Relaxed surfaces of ZrMoN (P4/nmm)

Miller indices refer to the conventional cell with roughly a = 3.2 Å, c = 7.8 Å. A slab's termination, or an adsorbate's site, needn't be the most stable one. Unless it was free, the lattice is the bulk crystal's, which may come from another functional.

A (001) slab with OH added as an adsorbate (HMo8N8OZr8), relaxed in RPBE with the first 12 atoms held:
26
Lattice="6.4813 0 0 0 6.4813 0 0 0 20.7289" pbc="T T F"
N 0.81 0.81 6.224
N 4.051 0.81 6.224
N 0.81 4.051 6.224
N 4.051 4.051 6.224
Zr 2.431 2.431 6.483
Zr 5.671 2.431 6.483
Zr 2.431 5.671 6.483
Zr 5.671 5.671 6.483
Mo 0.81 0.81 8.451
Mo 4.051 0.81 8.451
Mo 0.81 4.051 8.451
Mo 4.051 4.051 8.451
Mo 2.428 2.427 9.768
Mo 5.677 2.425 9.773
Mo 2.428 5.675 9.768
Mo 5.677 5.677 9.773
Zr 4.049 0.81 11.723
Zr 0.812 4.051 11.727
Zr 4.053 4.051 11.704
N 2.429 2.429 11.954
N 5.671 2.429 11.964
N 2.429 5.673 11.954
N 5.671 5.672 11.964
Zr 0.806 0.81 12.228
O 0.821 0.81 14.225
H 0.227 0.81 14.984

A (001) slab with OH added as an adsorbate (HMo8N8OZr8), relaxed in RPBE with the first 12 atoms held:
26
Lattice="6.4813 0 0 0 6.4813 0 0 0 20.7289" pbc="T T F"
N 0.81 0.81 6.224
N 4.051 0.81 6.224
N 0.81 4.051 6.224
N 4.051 4.051 6.224
Zr 2.431 2.431 6.483
Zr 5.671 2.431 6.483
Zr 2.431 5.671 6.483
Zr 5.671 5.671 6.483
Mo 0.81 0.81 8.451
Mo 4.051 0.81 8.451
Mo 0.81 4.051 8.451
Mo 4.051 4.051 8.451
Mo 2.431 2.423 9.735
Mo 2.431 5.68 9.724
Mo 5.671 2.425 9.795
Mo 5.671 5.678 9.789
Zr 0.789 4.057 11.702
Zr 4.072 4.057 11.702
N 2.431 2.559 11.827
N 2.431 5.594 11.809
Zr 0.848 0.807 11.961
Zr 4.013 0.807 11.961
N 5.671 2.41 12.07
N 5.671 5.72 12.053
O 2.431 0.757 13.723
H 2.431 1.605 14.2
